Relaxed structures: R-3 CaSnO3(01-12) on P63mc InN(10-10)

2 cells of CaSnO3(01-12) on 3 of InN(10-10), with [01-1-1] along [0001]; the film is strained by −3.5% and −4.5% in the plane and +4.5% along its normal. The learned potential PET-MAD placed the film on the substrate, for up to three pairs of terminations. DFT then relaxed up to 6 Å on each side of the interface, with the rest of the substrate held and the rest of the film rigid, and the same atoms of each slab alone.

The interface (20 Ca, 48 In, 48 N, 60 O and 20 Sn atoms), relaxed in r2SCAN+rVV10:
196
Lattice="0 5.723 0 -10.6212 0 0 0 0 57.6" pbc="T T F"
N -8.852 3.538 6.981
N -5.312 3.538 6.981
N -1.771 3.538 6.981
In -8.853 5.551 7.269
In -5.313 5.551 7.269
In -1.772 5.551 7.269
In -7.081 2.881 7.912
In -3.54 2.881 7.912
In 0 2.881 7.912
N -7.083 0.724 7.995
N -3.542 0.724 7.995
N -0.002 0.724 7.995
N -7.081 3.559 10.029
N -3.541 3.559 10.029
N -0.001 3.559 10.029
In -7.082 5.714 10.097
In -3.542 5.714 10.097
In -0.001 5.714 10.097
In -8.851 2.888 11.046
In -5.311 2.888 11.046
In -1.771 2.888 11.046
N -8.852 0.715 11.057
N -5.312 0.715 11.057
N -1.772 0.715 11.057
In -8.851 0.011 13.102
In -5.311 0.011 13.102
In -1.77 0.011 13.102
N -8.851 3.566 13.102
N -5.311 3.566 13.102
N -1.77 3.566 13.102
N -7.081 0.705 14.124
N -3.54 0.705 14.124
N 0 0.705 14.124
In -7.081 2.872 14.124
In -3.54 2.872 14.124
In 0 2.872 14.124
In -7.081 0.011 16.168
In -3.54 0.011 16.168
In 0 0.011 16.168
N -7.081 3.566 16.168
N -3.54 3.566 16.168
N 0 3.566 16.168
N -8.851 0.705 17.19
N -5.311 0.705 17.19
N -1.77 0.705 17.19
In -8.851 2.872 17.19
In -5.311 2.872 17.19
In -1.77 2.872 17.19
In -8.851 0.011 19.234
In -5.311 0.011 19.234
In -1.77 0.011 19.234
N -8.851 3.566 19.234
N -5.311 3.566 19.234
N -1.77 3.566 19.234
N -7.081 0.705 20.256
N -3.54 0.705 20.256
N 0 0.705 20.256
In -7.081 2.872 20.256
In -3.54 2.872 20.256
In 0 2.872 20.256
In -7.081 0.011 22.3
In -3.54 0.011 22.3
In 0 0.011 22.3
N -7.081 3.566 22.3
N -3.54 3.566 22.3
N 0 3.566 22.3
N -8.851 0.705 23.322
N -5.311 0.705 23.322
N -1.77 0.705 23.322
In -8.851 2.872 23.322
In -5.311 2.872 23.322
In -1.77 2.872 23.322
N -5.272 3.537 25.339
In -5.326 5.691 25.329
In -8.903 0.029 25.382
In -1.723 0.028 25.381
N -8.878 3.579 25.374
N -1.732 3.573 25.398
N -7.096 0.669 26.333
N -3.55 0.665 26.287
In -7.067 2.826 26.27
In -3.514 2.814 26.361
N -10.62 0.758 26.511
In -10.606 2.94 26.502
N -6.886 3.495 28.272
In -3.595 5.583 28.278
N -3.6 3.444 28.427
In -7.092 5.655 28.363
In -0.05 0.227 28.647
N -10.551 3.749 28.606
N -2.015 0.879 29.301
In -5.291 2.357 29.255
In -8.623 3.09 29.347
N -5.304 0.295 29.4
N -8.756 0.956 29.488
In -1.806 3.032 29.513
O -7.864 4.463 30.955
O -1.818 4.44 31.126
O -6.351 2.114 31.255
Ca -5.58 4.393 31.342
Sn -2.388 0.666 31.4
O -0.702 1.817 31.435
Sn -8.05 0.762 31.488
Ca -10.401 3.916 31.709
O -3.631 2.371 31.805
O -4.058 5.575 32.334
O -8.927 2.309 32.466
O -9.415 5.521 32.795
Sn -5.124 1.493 32.935
O -6.776 0.302 33.131
Sn -10.563 1.338 33.333
Ca -2.701 3.901 33.267
O -1.712 0.389 33.442
Ca -7.816 3.928 33.398
O -5.667 3.357 33.684
O -0.582 3.242 33.858
O -4.551 1.408 34.974
O -9.81 1.393 35.237
Ca -7.707 0.617 35.402
Ca -2.504 0.613 35.539
O -8.659 4.2 35.474
O -3.37 4.191 35.468
Sn -5.138 3.272 35.695
Sn -10.453 3.296 35.751
O -6.215 4.832 36.44
O -0.904 4.832 36.44
O -6.711 2.247 36.634
O -1.4 2.247 36.634
Sn -7.787 3.795 37.373
Sn -2.476 3.795 37.373
Ca -10.476 0.726 37.545
Ca -5.165 0.726 37.545
O -9.573 2.886 37.624
O -4.263 2.886 37.624
O -8.407 5.696 37.955
O -3.097 5.696 37.955
O -7.173 3.793 39.343
O -1.862 3.793 39.343
O -6.006 0.879 39.674
O -0.695 0.879 39.674
Ca -10.414 3.04 39.752
Ca -5.104 3.04 39.752
Sn -7.793 5.694 39.926
Sn -2.483 5.694 39.926
O -8.87 1.52 40.663
O -3.559 1.52 40.663
O -9.366 4.658 40.858
O -4.056 4.658 40.858
Sn -10.442 0.483 41.596
Sn -5.132 0.483 41.596
Ca -7.82 3.136 41.769
Ca -2.51 3.136 41.769
O -6.918 5.297 41.848
O -1.607 5.297 41.848
O -5.752 2.384 42.179
O -0.441 2.384 42.179
O -9.828 0.48 43.567
O -4.518 0.48 43.567
O -8.661 3.29 43.898
O -3.35 3.29 43.898
Ca -7.759 5.451 43.976
Ca -2.448 5.451 43.976
Sn -10.449 2.382 44.15
Sn -5.138 2.382 44.15
O -6.215 3.931 44.887
O -0.904 3.931 44.887
O -6.711 1.345 45.082
O -1.4 1.345 45.082
Sn -7.77 2.892 45.832
Sn -2.459 2.892 45.832
Ca -10.433 5.556 45.946
Ca -5.123 5.556 45.946
O -9.562 1.994 46.071
O -4.252 1.994 46.071
O -8.385 4.788 46.431
O -3.075 4.788 46.431
O -7.122 2.876 47.784
O -1.811 2.876 47.784
O -5.912 5.706 48.026
O -0.602 5.706 48.026
Ca -10.317 2.194 48.244
Ca -5.006 2.194 48.244
Sn -7.695 4.782 48.384
Sn -2.384 4.782 48.384
O -8.7 0.658 49.124
O -3.389 0.658 49.124
O -9.248 3.79 49.422
O -3.938 3.79 49.422
Sn -10.398 5.38 49.899
Sn -5.087 5.38 49.899
O -6.743 4.317 50.225
O -1.432 4.317 50.225
Ca -7.638 2.254 50.369
Ca -2.328 2.254 50.369
O -5.582 1.406 50.613
O -0.272 1.406 50.613

The strained slab of R-3 CaSnO3(01-12) alone (20 Ca, 60 O and 20 Sn atoms), relaxed in r2SCAN+rVV10:
100
Lattice="0 5.723 0 -10.6212 0 0 0 0 33.6" pbc="T T F"
O -7.334 4.77 6.952
O -2.023 4.77 6.952
Ca -10.601 3.911 7.218
Ca -5.291 3.911 7.218
O -6.191 1.852 7.347
O -0.88 1.852 7.347
Sn -7.837 0.783 7.678
Sn -2.527 0.783 7.678
O -8.985 2.373 8.137
O -3.675 2.373 8.137
O -9.532 5.508 8.442
O -4.221 5.508 8.442
Sn -10.535 1.386 9.177
Sn -5.224 1.386 9.177
Ca -7.919 3.966 9.326
Ca -2.608 3.966 9.326
O -7.008 0.462 9.538
O -1.697 0.462 9.538
O -5.804 3.29 9.778
O -0.493 3.29 9.778
O -9.841 1.384 11.122
O -4.531 1.384 11.122
O -8.674 4.171 11.492
O -3.363 4.171 11.492
Ca -7.801 0.608 11.625
Ca -2.49 0.608 11.625
Sn -10.464 3.273 11.734
Sn -5.153 3.273 11.734
O -6.211 4.819 12.48
O -0.9 4.819 12.48
O -6.707 2.234 12.675
O -1.396 2.234 12.675
Sn -7.783 3.783 13.413
Sn -2.473 3.783 13.413
Ca -10.472 0.713 13.585
Ca -5.161 0.713 13.585
O -9.57 2.874 13.665
O -4.259 2.874 13.665
O -8.403 5.684 13.996
O -3.093 5.684 13.996
O -7.169 3.78 15.383
O -1.859 3.78 15.383
O -6.002 0.866 15.714
O -0.691 0.866 15.714
Ca -10.41 3.028 15.793
Ca -5.1 3.028 15.793
Sn -7.79 5.681 15.967
Sn -2.479 5.681 15.967
O -8.866 1.507 16.704
O -3.555 1.507 16.704
O -9.362 4.645 16.898
O -4.052 4.645 16.898
Sn -10.438 0.471 17.637
Sn -5.128 0.471 17.637
Ca -7.817 3.124 17.809
Ca -2.506 3.124 17.809
O -6.914 5.285 17.889
O -1.604 5.285 17.889
O -5.748 2.372 18.22
O -0.438 2.372 18.22
O -9.824 0.468 19.607
O -4.514 0.468 19.607
O -8.657 3.277 19.938
O -3.347 3.277 19.938
Ca -7.755 5.439 20.016
Ca -2.445 5.439 20.016
Sn -10.445 2.369 20.19
Sn -5.134 2.369 20.19
O -6.211 3.918 20.928
O -0.9 3.918 20.928
O -6.707 1.333 21.122
O -1.396 1.333 21.122
Sn -7.766 2.879 21.872
Sn -2.455 2.879 21.872
Ca -10.43 5.544 21.986
Ca -5.119 5.544 21.986
O -9.558 1.982 22.111
O -4.248 1.982 22.111
O -8.381 4.776 22.471
O -3.071 4.776 22.471
O -7.118 2.863 23.824
O -1.808 2.863 23.824
O -5.909 5.694 24.066
O -0.598 5.694 24.066
Ca -10.313 2.181 24.284
Ca -5.002 2.181 24.284
Sn -7.691 4.77 24.424
Sn -2.38 4.77 24.424
O -8.696 0.646 25.164
O -3.386 0.646 25.164
O -9.245 3.778 25.462
O -3.934 3.778 25.462
Sn -10.394 5.367 25.94
Sn -5.083 5.367 25.94
O -6.739 4.305 26.266
O -1.428 4.305 26.266
Ca -7.634 2.241 26.41
Ca -2.324 2.241 26.41
O -5.578 1.393 26.653
O -0.268 1.393 26.653
